Relaxed point defects in CuIn2Mg4AgAlLiS10 (C2)

Each is one defect in a periodic cell, named by the atoms that it adds and removes. Nearby atoms may have rearranged, and its site needn't be the most stable one. Unless it was free, the lattice is the bulk crystal's, which may come from another functional.

One S vacancy (Ag4Al4Cu4In8Li4Mg16S39, charge +2), loosely relaxed in r2SCAN:
79
Lattice="11.2283 0 0.009 5.6037 0 11.4188 -2.8123 -13.7793 5.7049" pbc="T T T"
S 4.349 -1.319 1.376
S 9.927 -1.307 1.421
In 8.443 -5.564 2.837
Mg 5.699 -2.853 2.811
In 2.805 -5.571 2.856
Mg 11.253 -2.779 2.871
In 3.286 -0.381 3.339
S -1.331 -9.533 4.099
S 4.314 -9.601 4.153
S 1.248 -6.985 4.177
S 6.85 -6.911 4.171
S 4.18 -4.09 4.293
S 9.822 -4.129 4.313
S 6.942 -1.346 4.304
S 12.557 -1.323 4.408
Mg 0.432 -10.553 5.286
Mg 5.58 -10.996 5.693
Ag 2.739 -8.383 5.727
Ag 8.407 -8.193 5.692
Li 11.202 -5.566 5.692
Li 5.582 -5.521 5.695
Mg 8.416 -2.717 5.709
Cu 5.587 -0.074 5.693
Mg 2.756 -2.801 5.795
Cu 11.211 -0.015 5.775
S 4.136 -12.404 7.056
S 12.559 -4.178 7.141
S 7.011 -4.141 7.087
S 4.255 -1.363 7.08
S 9.879 -1.338 7.104
S 6.836 -9.535 7.187
S 4.266 -6.925 7.186
S 9.952 -6.942 7.236
S 1.223 -9.658 7.32
Mg 2.86 -10.971 8.543
Al 5.55 -8.202 8.505
In 5.6 -13.727 8.566
Al 11.205 -8.225 8.575
In 2.77 -5.545 8.6
In 8.408 -5.534 8.571
Mg 5.631 -2.77 8.554
Mg 11.198 -2.77 8.6
Mg 7.947 -10.493 9.044
S 4.382 -9.608 9.851
S 9.996 -9.645 9.865
S 6.886 -6.998 9.876
S 12.485 -6.98 9.934
S 4.225 -4.132 10.014
S 7.063 -12.429 10.129
S 1.568 -12.324 10.133
S 9.797 -4.134 10.062
S 6.975 -1.334 10.058
S 12.569 -1.343 10.054
Cu 16.479 -0.341 11.068
Ag 2.808 -8.361 11.401
Ag 8.406 -8.391 11.416
Li 11.2 -5.574 11.416
Li 5.637 -5.546 11.379
Mg 14.068 -2.709 11.424
Cu 11.288 -0.001 11.417
Mg 5.522 -11.046 11.474
Mg 11.223 -10.99 11.469
Mg 8.409 -2.726 11.465
S 9.762 -12.435 12.748
S 4.068 -12.466 12.789
S 12.661 -4.175 12.75
S 7.004 -4.143 12.821
S 9.92 -6.976 12.919
S 4.339 -6.931 12.857
S 6.853 -9.65 12.968
S 12.488 -9.597 12.986
Mg 8.465 -11.014 14.216
Al 5.579 -8.223 14.195
In 11.21 -13.768 14.27
In 5.605 -13.738 14.262
Mg 2.781 -10.998 14.252
Al 11.205 -8.251 14.272
S 7.141 -12.431 15.753
S 12.675 -12.387 15.767

One S vacancy (Ag4Al4Cu4In8Li4Mg16S39, charge -2), relaxed in r2SCAN:
79
Lattice="11.2283 0 0.009 5.6037 0 11.4188 -2.8123 -13.7793 5.7049" pbc="T T T"
S 9.855 -1.439 1.382
S 4.228 -1.25 1.413
In 2.857 -5.563 2.843
In 8.38 -5.544 2.819
Mg 5.539 -2.67 2.849
Mg 11.279 -2.772 2.889
S -1.271 -9.488 4.071
S 4.43 -9.73 4.219
S 1.315 -6.981 4.155
S 6.838 -6.954 4.158
S 9.799 -4.161 4.306
S 4.201 -4.123 4.327
S 6.941 -1.307 4.335
S 12.569 -1.301 4.273
S 8.385 -11.862 5.7
Mg -0.348 -11.122 5.684
Mg 5.912 -11.104 5.715
Ag 2.79 -8.446 5.694
Ag 8.407 -8.261 5.691
Li 5.568 -5.576 5.714
Li 11.233 -5.575 5.679
Mg 8.401 -2.704 5.694
Mg 2.785 -2.598 5.686
S 4.203 -12.395 6.972
S 7.004 -4.159 7.082
S 12.598 -4.116 7.061
S 4.238 -1.314 7.107
S 9.859 -1.305 7.052
S 1.139 -9.727 7.161
S 4.253 -6.973 7.233
S 9.961 -6.949 7.233
S 6.841 -9.466 7.313
Mg 8.429 -11.142 8.249
In -0.301 -13.324 8.307
In 5.586 -13.759 8.528
Mg 2.771 -11.046 8.507
Al 11.18 -8.357 8.528
In 2.705 -5.558 8.541
Mg 5.521 -2.779 8.501
Mg 11.264 -2.662 8.541
Al 5.544 -8.226 8.616
In 8.419 -5.541 8.575
S 9.891 -9.735 9.756
S 4.285 -9.625 9.87
S 12.452 -7.051 9.887
S 6.849 -6.909 9.931
S 7.093 -12.394 9.952
S 4.123 -4.154 10.008
S 9.855 -4.115 10.002
S 6.946 -1.443 10.007
S 12.577 -1.245 9.98
S 1.511 -12.409 10.057
Cu 8.419 -13.766 11.338
Ag 8.428 -8.385 11.319
Mg 11.199 -11.092 11.405
Mg 5.584 -11.047 11.4
Li 11.201 -5.598 11.407
Li 5.586 -5.487 11.405
Mg 13.914 -2.684 11.353
Cu 5.585 -0.325 11.392
Cu 11.204 -0.031 11.407
Cu 2.759 -13.767 11.456
Ag 2.741 -8.382 11.486
Mg 8.49 -2.687 11.458
S 9.658 -12.406 12.739
S 4.077 -12.395 12.846
S 7.049 -4.151 12.796
S 12.552 -4.118 12.807
S 6.889 -9.632 12.932
S 9.945 -7.05 12.924
S 4.326 -6.916 12.878
S 12.509 -9.736 13.054
Al 5.629 -8.239 14.192
In 5.586 -13.759 14.268
Mg 8.399 -11.053 14.296
Al 11.219 -8.358 14.279
In 11.481 -13.33 14.473
Mg 2.726 -11.159 14.56
S 6.967 -12.402 15.831

One S vacancy (Ag4Al4Cu4In8Li4Mg16S39, charge +1, atomic moments summing to 0.6 μB), relaxed in r2SCAN:
79
Lattice="11.2283 0 0.009 5.6037 0 11.4188 -2.8123 -13.7793 5.7049" pbc="T T T"
S 4.372 -1.331 1.297
S 9.906 -1.322 1.402
In 8.437 -5.561 2.834
Mg 5.649 -2.825 2.782
In 2.79 -5.58 2.851
Mg 11.255 -2.76 2.883
In 3.578 -0.627 3.636
S -1.329 -9.55 4.096
S 4.311 -9.599 4.156
S 1.231 -6.993 4.173
S 6.844 -6.903 4.178
S 4.169 -4.143 4.291
S 9.819 -4.147 4.309
S 6.971 -1.352 4.292
S 12.46 -1.335 4.42
Mg 0.421 -10.571 5.309
Mg 5.585 -10.994 5.693
Ag 2.74 -8.371 5.717
Ag 8.413 -8.197 5.671
Li 11.206 -5.56 5.692
Li 5.584 -5.511 5.697
Mg 2.715 -2.771 5.736
Mg 8.44 -2.703 5.704
Cu 5.569 -0.076 5.657
Cu 11.193 -0.011 5.788
S 4.144 -12.391 7.05
S 12.566 -4.174 7.137
S 7.016 -4.128 7.077
S 4.25 -1.371 7.08
S 9.869 -1.333 7.136
S 6.852 -9.529 7.185
S 4.271 -6.921 7.18
S 9.949 -6.941 7.224
S 1.231 -9.632 7.315
Mg 2.867 -10.957 8.549
Al 5.568 -8.187 8.496
In 5.604 -13.726 8.556
Al 11.198 -8.223 8.573
In 2.766 -5.545 8.592
In 8.415 -5.518 8.556
Mg 5.621 -2.77 8.551
Mg 11.202 -2.766 8.605
Mg 7.94 -10.506 9.052
S 4.411 -9.585 9.84
S 9.98 -9.624 9.865
S 6.888 -6.971 9.863
S 12.485 -6.983 9.932
S 4.218 -4.142 10.012
S 12.583 -1.335 10.035
S 7.044 -12.424 10.141
S 9.796 -4.142 10.057
S 6.956 -1.349 10.063
S 1.624 -12.187 10.18
Cu 16.453 -0.35 11.053
Ag 2.808 -8.385 11.386
Ag 8.38 -8.378 11.406
Li 11.196 -5.577 11.414
Li 5.631 -5.543 11.386
Mg 14.049 -2.716 11.415
Cu 11.301 -0.002 11.407
Mg 5.495 -11.06 11.474
Mg 11.236 -10.97 11.462
Mg 8.427 -2.709 11.481
S 9.761 -12.415 12.742
S 4.067 -12.489 12.806
S 12.648 -4.183 12.755
S 6.996 -4.148 12.816
S 9.91 -6.982 12.911
S 4.328 -6.943 12.857
S 6.842 -9.651 12.956
S 12.484 -9.572 13.006
In 11.212 -13.77 14.246
Mg 2.775 -11.007 14.236
Mg 8.459 -11.011 14.211
Al 5.572 -8.232 14.192
In 5.6 -13.742 14.295
Al 11.194 -8.239 14.282
S 7.151 -12.418 15.754
S 12.67 -12.382 15.757

One S vacancy (Ag4Al4Cu4In8Li4Mg16S39, charge -1, atomic moments summing to 0.7 μB), relaxed in r2SCAN:
79
Lattice="11.2283 0 0.009 5.6037 0 11.4188 -2.8123 -13.7793 5.7049" pbc="T T T"
S 9.853 -1.45 1.396
S 4.226 -1.241 1.393
In 2.864 -5.57 2.843
In 8.379 -5.544 2.821
Mg 5.541 -2.682 2.842
Mg 11.275 -2.794 2.886
S -1.276 -9.457 4.072
S 4.436 -9.739 4.223
S 1.319 -6.979 4.157
S 6.833 -6.947 4.159
S 9.8 -4.161 4.309
S 4.2 -4.114 4.324
S 6.94 -1.309 4.327
S 12.553 -1.294 4.283
Mg -0.337 -11.079 5.64
S 8.391 -11.915 5.697
Mg 5.907 -11.073 5.747
Ag 2.788 -8.449 5.692
Ag 8.405 -8.235 5.691
Li 5.564 -5.574 5.713
Li 11.236 -5.573 5.68
Mg 8.399 -2.715 5.694
Mg 2.785 -2.615 5.69
S 4.211 -12.398 6.973
S 7.002 -4.161 7.081
S 12.599 -4.11 7.066
S 4.249 -1.302 7.105
S 9.856 -1.308 7.06
S 1.134 -9.738 7.158
S 4.248 -6.974 7.228
S 9.965 -6.945 7.233
S 6.845 -9.443 7.308
Mg 8.388 -11.097 8.266
In -0.234 -13.395 8.371
In 5.594 -13.761 8.53
Mg 2.788 -11.024 8.491
Al 11.18 -8.354 8.522
In 2.699 -5.57 8.542
Mg 5.523 -2.799 8.505
Mg 11.26 -2.674 8.547
Al 5.541 -8.209 8.62
In 8.42 -5.542 8.573
S 9.892 -9.741 9.751
S 4.288 -9.622 9.867
S 12.451 -7.061 9.889
S 6.854 -6.905 9.935
S 7.101 -12.393 9.962
S 4.118 -4.157 10.003
S 9.859 -4.118 10.005
S 6.945 -1.452 9.995
S 12.579 -1.239 9.997
S 1.518 -12.398 10.057
Ag 8.43 -8.385 11.316
Cu 2.764 -13.775 11.435
Cu 8.411 -13.772 11.362
Mg 11.2 -11.06 11.406
Mg 5.585 -11.031 11.4
Li 11.201 -5.607 11.406
Li 5.586 -5.483 11.403
Mg 8.478 -2.703 11.447
Mg 13.923 -2.702 11.363
Cu 5.584 -0.372 11.394
Cu 11.204 -0.026 11.405
Ag 2.743 -8.382 11.488
S 9.654 -12.397 12.741
S 4.069 -12.393 12.837
S 7.054 -4.154 12.801
S 12.547 -4.12 12.804
S 6.887 -9.628 12.934
S 9.947 -7.058 12.923
S 4.322 -6.909 12.872
S 12.511 -9.74 13.06
Al 5.633 -8.218 14.184
In 5.576 -13.761 14.267
Mg 8.386 -11.031 14.311
Al 11.219 -8.354 14.286
In 11.415 -13.391 14.423
Mg 2.77 -11.11 14.543
S 6.959 -12.404 15.828

One Mg vacancy (Ag4Al4Cu4In8Li4Mg15S40, charge -2), relaxed in r2SCAN:
79
Lattice="11.2283 0 0.009 5.6037 0 11.4188 -2.8123 -13.7793 5.7049" pbc="T T T"
Cu 11.226 0 0.01
S 4.27 -1.326 1.383
S 9.877 -1.319 1.393
Mg 11.222 -2.741 2.849
In 2.802 -5.579 2.858
In 8.429 -5.573 2.857
Mg 5.626 -2.737 2.857
S 4.328 -9.63 4.146
S -1.276 -9.609 4.177
S 1.251 -6.952 4.198
S 6.867 -6.959 4.195
S 4.208 -4.133 4.313
S 9.81 -4.119 4.325
S 6.938 -1.316 4.327
S 12.578 -1.338 4.326
Cu 2.801 -13.775 5.711
Mg 0.006 -11.017 5.695
Mg 5.595 -11.017 5.719
Ag 2.804 -8.31 5.711
Ag 8.418 -8.323 5.717
Li 5.615 -5.542 5.712
Li 11.218 -5.542 5.71
Mg 2.802 -2.702 5.708
Mg 8.415 -2.658 5.713
S -1.498 -12.397 7.053
S 4.121 -12.423 7.068
S 7.02 -4.118 7.102
S 12.626 -4.133 7.112
S 4.254 -1.339 7.102
S 9.894 -1.319 7.102
S 6.878 -9.612 7.239
S 9.967 -6.954 7.232
S 4.355 -6.948 7.219
S 1.275 -9.631 7.268
In -0.008 -13.708 8.561
In 5.661 -13.65 8.647
Mg 2.871 -10.961 8.62
Mg 8.356 -11.025 8.613
Al 5.564 -8.33 8.593
Al 11.221 -8.293 8.57
In 2.801 -5.578 8.559
In 8.4 -5.573 8.569
Mg 5.61 -2.741 8.578
Mg 11.209 -2.74 8.57
S 4.415 -9.667 9.886
S 9.935 -9.602 9.877
S 6.88 -6.973 9.892
S 12.488 -6.972 9.91
S 4.194 -4.14 10.031
S 9.811 -4.139 10.035
S 6.954 -1.319 10.035
S 12.561 -1.325 10.046
S 1.479 -12.414 10.073
S 7.089 -12.381 10.109
Ag 2.875 -8.389 11.346
Cu 8.393 -13.757 11.369
Mg 11.217 -11.003 11.421
Li 5.605 -5.587 11.417
Li 11.218 -5.565 11.421
Mg 8.405 -2.691 11.413
Mg 14.029 -2.69 11.434
Cu 2.81 -13.753 11.476
Ag 8.331 -8.395 11.497
S 4.123 -12.379 12.725
S 9.729 -12.414 12.763
S 7.012 -4.14 12.806
S 12.623 -4.138 12.811
S 6.787 -9.672 12.949
S 4.329 -6.968 12.945
S 9.949 -6.971 12.934
S 12.5 -9.607 12.967
In 5.545 -13.651 14.191
Mg 2.853 -11.025 14.222
Mg 8.334 -10.962 14.214
Al 5.642 -8.329 14.24
In 11.214 -13.708 14.276
Al 11.215 -8.294 14.272
S 7.087 -12.424 15.769
S 12.706 -12.396 15.782

One Mg vacancy (Ag4Al4Cu4In8Li4Mg15S40, charge -1, atomic moments summing to 0.8 μB), relaxed in r2SCAN:
79
Lattice="11.2283 0 0.009 5.6037 0 11.4188 -2.8123 -13.7793 5.7049" pbc="T T T"
Cu 11.227 -0.002 0.01
S 4.271 -1.322 1.386
S 9.877 -1.314 1.386
Mg 5.619 -2.758 2.85
Mg 11.214 -2.751 2.846
In 2.797 -5.584 2.857
In 8.431 -5.584 2.851
S 4.328 -9.628 4.145
S -1.278 -9.601 4.182
S 1.252 -6.962 4.192
S 6.863 -6.954 4.192
S 4.195 -4.127 4.313
S 9.813 -4.125 4.32
S 6.942 -1.325 4.321
S 12.563 -1.309 4.322
Cu 2.799 -13.777 5.71
Mg 0.003 -11.001 5.7
Mg 5.598 -11.002 5.715
Ag 2.804 -8.31 5.711
Ag 8.417 -8.307 5.716
Li 5.608 -5.544 5.715
Li 11.227 -5.546 5.708
Mg 2.799 -2.698 5.709
Mg 8.415 -2.688 5.712
S -1.507 -12.388 7.055
S 4.117 -12.417 7.06
S 7.021 -4.124 7.108
S 12.634 -4.127 7.114
S 4.264 -1.314 7.107
S 9.886 -1.326 7.107
S 6.88 -9.605 7.234
S 4.354 -6.957 7.224
S 9.973 -6.95 7.233
S 1.275 -9.629 7.271
In -0.003 -13.691 8.542
In 5.639 -13.663 8.61
Mg 8.361 -10.986 8.604
Mg 2.876 -10.941 8.613
Al 5.571 -8.326 8.595
Al 11.225 -8.285 8.571
In 2.805 -5.583 8.56
In 8.401 -5.585 8.577
Mg 5.617 -2.752 8.581
Mg 11.214 -2.756 8.578
S 4.453 -9.699 9.892
S 9.932 -9.593 9.88
S 6.879 -6.979 9.902
S 12.506 -6.985 9.916
S 4.195 -4.134 10.027
S 9.813 -4.143 10.037
S 6.954 -1.315 10.042
S 12.56 -1.319 10.042
S 1.477 -12.401 10.069
S 7.103 -12.41 10.093
Ag 2.896 -8.415 11.33
Cu 8.384 -13.76 11.369
Mg 11.218 -10.979 11.421
Li 5.605 -5.582 11.416
Li 11.218 -5.579 11.422
Mg 8.41 -2.702 11.418
Mg 14.023 -2.701 11.429
Cu 2.819 -13.761 11.474
Ag 8.311 -8.417 11.511
S 4.105 -12.408 12.742
S 9.732 -12.4 12.766
S 7.011 -4.133 12.812
S 12.623 -4.144 12.808
S 6.754 -9.702 12.944
S 4.33 -6.974 12.932
S 9.931 -6.982 12.929
S 12.503 -9.594 12.963
In 5.564 -13.661 14.226
Mg 2.847 -10.985 14.23
Mg 8.331 -10.943 14.223
Al 5.636 -8.326 14.237
In 11.209 -13.69 14.295
Al 11.21 -8.285 14.272
S 7.088 -12.416 15.776
S 12.715 -12.387 15.781

One Al vacancy (Ag4Al3Cu4In8Li4Mg16S40, charge -3), loosely relaxed in r2SCAN:
79
Lattice="11.2283 0 0.009 5.6037 0 11.4188 -2.8123 -13.7793 5.7049" pbc="T T T"
Cu 0 -0.003 0.001
S 9.902 -1.355 1.381
S 4.28 -1.307 1.393
In 8.474 -5.643 2.76
Mg 5.611 -2.76 2.858
Mg 11.227 -2.831 2.861
In 2.749 -5.649 2.955
S -1.279 -9.688 4.167
S 4.351 -9.617 4.171
S 6.874 -6.952 4.19
S 1.243 -6.909 4.223
S 4.238 -4.106 4.324
S 9.768 -4.112 4.322
S 12.552 -1.354 4.341
S 6.946 -1.308 4.321
Ag 8.425 -8.479 5.635
Ag 2.783 -8.156 5.649
Cu 2.815 -13.777 5.713
Mg -0.06 -10.966 5.656
Mg 5.627 -10.983 5.701
Li 5.615 -5.56 5.694
Li 11.256 -5.556 5.66
Mg 2.81 -2.734 5.7
Mg 8.407 -2.7 5.708
Cu 11.224 -0.002 5.713
S -1.494 -12.427 7.072
S 4.141 -12.411 7.06
S 7.022 -4.133 7.118
S 12.622 -4.106 7.132
S 4.266 -1.334 7.083
S 9.862 -1.306 7.103
S 1.302 -9.623 7.227
S 9.929 -6.975 7.189
S 6.851 -9.609 7.304
S 4.373 -6.955 7.272
Al 11.234 -8.279 8.497
In -0.028 -13.743 8.572
In 5.63 -13.743 8.552
Mg 2.803 -10.984 8.562
Mg 8.415 -10.982 8.565
Al 5.598 -8.279 8.638
In 2.801 -5.562 8.564
In 8.414 -5.61 8.568
Mg 5.626 -2.738 8.56
Mg 11.202 -2.74 8.571
S 9.981 -9.611 9.827
S 4.3 -9.621 9.9
S 12.463 -6.962 9.867
S 6.908 -6.983 9.95
S 4.207 -4.102 10.001
S 9.807 -4.133 10.018
S 6.967 -1.306 10.03
S 12.559 -1.333 10.047
S 1.464 -12.411 10.063
S 7.097 -12.425 10.051
Cu 2.785 -13.777 11.412
Mg 11.203 -10.985 11.431
Li 11.215 -5.561 11.436
Mg 8.421 -2.699 11.427
Mg 14.015 -2.73 11.432
Mg 5.66 -10.969 11.469
Ag 8.413 -8.502 11.506
Ag 2.827 -8.166 11.494
Li 5.574 -5.547 11.468
S 4.088 -12.416 12.745
S 9.741 -12.428 12.771
S 7.062 -4.113 12.813
S 12.587 -4.103 12.808
S 9.956 -6.952 12.941
S 4.366 -6.896 12.901
S 6.872 -9.686 12.961
S 12.479 -9.62 12.963
Mg 8.363 -10.929 14.222
In 11.215 -13.73 14.275
In 5.604 -13.642 14.272
Mg 2.841 -10.934 14.321
Al 11.217 -8.266 14.275
S 7.119 -12.413 15.8
S 12.69 -12.431 15.78

One Al vacancy (Ag4Al3Cu4In8Li4Mg16S40, charge -2, atomic moments summing to 0.7 μB), loosely relaxed in r2SCAN:
79
Lattice="11.2283 0 0.009 5.6037 0 11.4188 -2.8123 -13.7793 5.7049" pbc="T T T"
Cu 11.227 0.001 0.01
S 4.287 -1.312 1.388
S 9.902 -1.339 1.387
In 8.475 -5.619 2.799
In 2.757 -5.621 2.94
Mg 5.615 -2.764 2.858
Mg 11.23 -2.809 2.864
S -1.242 -9.642 4.118
S 1.215 -6.937 4.149
S 4.336 -9.604 4.175
S 6.894 -6.973 4.189
S 4.239 -4.115 4.328
S 9.788 -4.116 4.328
S 6.947 -1.312 4.325
S 12.556 -1.337 4.34
Ag 8.436 -8.512 5.639
Ag 2.757 -8.134 5.636
Cu 2.812 -13.773 5.706
Mg -0.064 -10.956 5.652
Mg 5.612 -10.993 5.7
Li 5.629 -5.562 5.692
Li 11.266 -5.576 5.652
Mg 2.812 -2.724 5.698
Mg 8.411 -2.702 5.71
Cu 5.598 -0.002 5.707
Cu 11.227 -0.001 5.714
S -1.495 -12.418 7.063
S 4.136 -12.413 7.064
S 7.023 -4.134 7.118
S 12.625 -4.115 7.119
S 4.263 -1.327 7.091
S 9.869 -1.31 7.101
S 1.29 -9.611 7.229
S 9.944 -6.992 7.188
S 6.853 -9.621 7.296
S 4.359 -6.949 7.255
Al 11.233 -8.281 8.526
In -0.021 -13.74 8.559
In 5.625 -13.738 8.562
Mg 2.8 -10.984 8.56
Mg 8.412 -10.996 8.57
Al 5.598 -8.273 8.616
In 8.418 -5.608 8.56
In 2.806 -5.545 8.564
Mg 5.621 -2.742 8.567
Mg 11.21 -2.745 8.566
S 9.969 -9.622 9.848
S 4.304 -9.609 9.894
S 6.905 -6.986 9.939
S 12.475 -6.952 9.884
S 4.21 -4.112 10.02
S 9.81 -4.138 10.013
S 6.962 -1.311 10.036
S 12.561 -1.329 10.046
S 1.466 -12.414 10.059
S 7.093 -12.418 10.067
Mg 11.208 -11.004 11.435
Li 11.211 -5.555 11.441
Mg 8.424 -2.702 11.424
Mg 14.019 -2.722 11.437
Mg 5.63 -10.979 11.465
Ag 8.403 -8.5 11.506
Ag 2.811 -8.167 11.497
Li 5.612 -5.548 11.467
S 4.089 -12.425 12.755
S 9.723 -12.416 12.779
S 7.057 -4.107 12.817
S 12.607 -4.121 12.817
S 9.953 -6.953 12.946
S 4.367 -6.904 12.905
S 6.85 -9.674 12.968
S 12.482 -9.629 12.97
Mg 8.352 -10.933 14.25
In 5.603 -13.666 14.274
In 11.212 -13.721 14.278
Mg 2.846 -10.944 14.317
Al 11.215 -8.272 14.272
S 7.1 -12.413 15.802
S 12.693 -12.42 15.783

One In vacancy (Ag4Al4Cu4In7Li4Mg16S40, charge -3), relaxed in r2SCAN:
79
Lattice="11.2283 0 0.009 5.6037 0 11.4188 -2.8123 -13.7793 5.7049" pbc="T T T"
S 4.306 -1.355 1.361
S 9.862 -1.307 1.444
In 2.786 -5.547 2.863
In 8.433 -5.548 2.854
Mg 5.614 -2.753 2.858
Mg 11.225 -2.743 2.862
S 4.327 -9.612 4.142
S -1.289 -9.613 4.158
S 1.249 -6.968 4.195
S 6.87 -6.948 4.182
S 4.19 -4.137 4.335
S 9.801 -4.13 4.323
S 12.589 -1.307 4.281
S 6.914 -1.352 4.358
Mg 0.05 -11.095 5.625
Cu 2.823 -13.742 5.717
Mg 5.569 -11.033 5.706
Ag 2.79 -8.351 5.714
Ag 8.424 -8.301 5.702
Li 5.612 -5.542 5.717
Li 11.205 -5.537 5.717
Mg 2.764 -2.678 5.712
Cu 11.241 -0.047 5.737
Mg 8.469 -2.611 5.798
S -1.531 -12.384 7.024
S 4.155 -12.427 7.121
S 6.998 -4.125 7.089
S 12.619 -4.145 7.114
S 4.243 -1.338 7.076
S 9.935 -1.32 7.057
S 6.877 -9.61 7.241
S 4.337 -6.964 7.22
S 9.945 -6.949 7.25
S 1.236 -9.62 7.264
In -0.012 -13.733 8.459
Mg 11.159 -2.654 8.521
Mg 2.799 -11.004 8.562
Mg 8.413 -11.004 8.567
Al 5.611 -8.278 8.555
Al 11.216 -8.28 8.573
In 2.798 -5.538 8.562
In 8.414 -5.487 8.566
Mg 5.667 -2.656 8.613
In 5.607 -13.735 8.666
S 4.362 -9.616 9.856
S 9.949 -9.608 9.891
S 6.883 -6.951 9.881
S 12.491 -6.969 9.91
S 1.444 -12.429 10.002
S 4.205 -4.145 10.02
S 9.828 -4.127 10.046
S 7.128 -12.386 10.099
S 6.886 -1.322 10.08
S 12.583 -1.335 10.058
Mg 8.354 -2.613 11.336
Cu 2.763 -13.746 11.421
Mg 11.256 -11.033 11.424
Ag 2.811 -8.35 11.413
Ag 8.403 -8.298 11.433
Li 5.62 -5.538 11.412
Li 11.217 -5.544 11.413
Mg 14.061 -2.675 11.422
Cu 5.592 -0.038 11.403
Mg 5.546 -11.092 11.495
S 4.042 -12.396 12.692
S 9.76 -12.401 12.755
S 7.023 -4.131 12.812
S 12.637 -4.137 12.798
S 4.349 -6.965 12.929
S 6.886 -9.613 12.964
S 12.496 -9.612 12.987
S 9.955 -6.943 12.951
Mg 2.859 -11.102 14.219
In 11.216 -13.736 14.277
Mg 8.34 -11.105 14.321
Al 5.6 -8.312 14.27
Al 11.214 -8.291 14.274
S 7.158 -12.401 15.848
S 12.673 -12.399 15.796

One In vacancy (Ag4Al4Cu4In7Li4Mg16S40, charge -2, atomic moments summing to 0.8 μB), relaxed in r2SCAN:
79
Lattice="11.2283 0 0.009 5.6037 0 11.4188 -2.8123 -13.7793 5.7049" pbc="T T T"
S 4.295 -1.35 1.374
S 9.87 -1.316 1.431
In 2.789 -5.56 2.86
In 8.432 -5.558 2.854
Mg 5.612 -2.77 2.858
Mg 11.226 -2.765 2.861
S 4.326 -9.609 4.139
S -1.285 -9.615 4.158
S 1.249 -6.969 4.196
S 6.871 -6.949 4.187
S 4.189 -4.139 4.332
S 9.799 -4.13 4.321
S 6.927 -1.349 4.343
S 12.576 -1.314 4.297
Mg 0.046 -11.074 5.634
Cu 2.81 -13.736 5.712
Mg 5.575 -11.011 5.696
Ag 2.79 -8.347 5.713
Ag 8.424 -8.302 5.702
Li 5.609 -5.545 5.718
Li 11.206 -5.54 5.717
Mg 2.767 -2.699 5.717
Cu 11.222 -0.059 5.731
Mg 8.466 -2.631 5.789
S -1.521 -12.384 7.041
S 4.142 -12.415 7.103
S 7.001 -4.126 7.088
S 12.616 -4.146 7.118
S 4.244 -1.336 7.076
S 9.939 -1.323 7.058
S 6.874 -9.609 7.24
S 4.336 -6.967 7.221
S 9.945 -6.951 7.247
S 1.236 -9.618 7.263
In -0.012 -13.732 8.488
Mg 11.164 -2.679 8.532
In 5.607 -13.73 8.639
Mg 2.799 -10.98 8.562
Mg 8.413 -10.978 8.566
Al 5.611 -8.275 8.557
Al 11.217 -8.273 8.574
In 2.798 -5.546 8.562
In 8.414 -5.498 8.566
Mg 5.664 -2.678 8.602
S 4.363 -9.618 9.861
S 9.95 -9.604 9.891
S 6.882 -6.952 9.885
S 12.492 -6.969 9.913
S 1.453 -12.413 10.021
S 4.209 -4.145 10.014
S 9.824 -4.125 10.047
S 7.121 -12.384 10.082
S 6.885 -1.321 10.078
S 12.58 -1.335 10.056
Mg 8.359 -2.63 11.345
Cu 2.779 -13.734 11.418
Mg 11.247 -11.008 11.434
Ag 2.811 -8.347 11.412
Ag 8.401 -8.298 11.435
Li 5.619 -5.541 11.413
Li 11.218 -5.544 11.412
Mg 14.056 -2.697 11.414
Cu 5.603 -0.056 11.409
Mg 5.552 -11.074 11.489
S 4.043 -12.399 12.694
S 9.753 -12.4 12.756
S 7.026 -4.132 12.812
S 12.636 -4.137 12.801
S 4.348 -6.966 12.928
S 9.958 -6.946 12.945
S 6.882 -9.615 12.964
S 12.501 -9.61 12.992
Mg 2.855 -11.08 14.226
In 11.214 -13.732 14.277
Mg 8.346 -11.08 14.315
Al 5.6 -8.305 14.27
Al 11.215 -8.284 14.275
S 7.161 -12.398 15.849
S 12.679 -12.399 15.794
